Relaxed structures: VZn3Ga3

In VZn3Ga3, every V atom was replaced by Ti, Mo or Hf. Each began in the structure of VZn3Ga3, and the atoms and the lattice relaxed within its symmetry.

TiZn3Ga3 (R-3m), relaxed in r2SCAN:
{"group": "R-3m", "cell": {"a": 5.362, "c": 13.887}, "sites": [["Ga", "9e", 0, 0.5, 0], ["Ti", "3a", 0, 0, 0], ["Zn", "9d", 0, 0.5, 0.5]]}

TiZn3Ga3 (R-3m), relaxed in PBEsol:
{"group": "R-3m", "cell": {"a": 5.34, "c": 13.786}, "sites": [["Ga", "9e", 0, 0.5, 0], ["Ti", "3a", 0, 0, 0], ["Zn", "9d", 0, 0.5, 0.5]]}

TiZn3Ga3 (R-3m), relaxed in r2SCAN+SOC:
{"group": "R-3m", "cell": {"a": 5.361, "c": 13.89}, "sites": [["Ga", "9e", 0, 0.5, 0], ["Ti", "3a", 0, 0, 0], ["Zn", "9d", 0, 0.5, 0.5]]}

MoZn3Ga3 (R-3m), relaxed in PBEsol:
{"group": "R-3m", "cell": {"a": 5.319, "c": 13.494}, "sites": [["Ga", "9e", 0, 0.5, 0], ["Mo", "3a", 0, 0, 0], ["Zn", "9d", 0, 0.5, 0.5]]}

MoZn3Ga3 (R-3m), relaxed in r2SCAN+SOC:
{"group": "R-3m", "cell": {"a": 5.336, "c": 13.578}, "sites": [["Ga", "9e", 0, 0.5, 0], ["Mo", "3a", 0, 0, 0], ["Zn", "9d", 0, 0.5, 0.5]]}

HfZn3Ga3 (R-3m), held on the lattice of VZn3Ga3, relaxed in r2SCAN:
{"group": "R-3m", "cell": {"a": 5.284, "c": 13.498}, "sites": [["Ga", "9e", 0, 0.5, 0], ["Hf", "3a", 0, 0, 0], ["Zn", "9d", 0, 0.5, 0.5]]}

HfZn3Ga3 (R-3m), held on the lattice of VZn3Ga3, relaxed in PBEsol:
{"group": "R-3m", "cell": {"a": 5.265, "c": 13.421}, "sites": [["Ga", "9e", 0, 0.5, 0], ["Hf", "3a", 0, 0, 0], ["Zn", "9d", 0, 0.5, 0.5]]}

HfZn3Ga3 (R-3m), held on the lattice of VZn3Ga3, relaxed in r2SCAN+SOC:
{"group": "R-3m", "cell": {"a": 5.283, "c": 13.499}, "sites": [["Ga", "9e", 0, 0.5, 0], ["Hf", "3a", 0, 0, 0], ["Zn", "9d", 0, 0.5, 0.5]]}
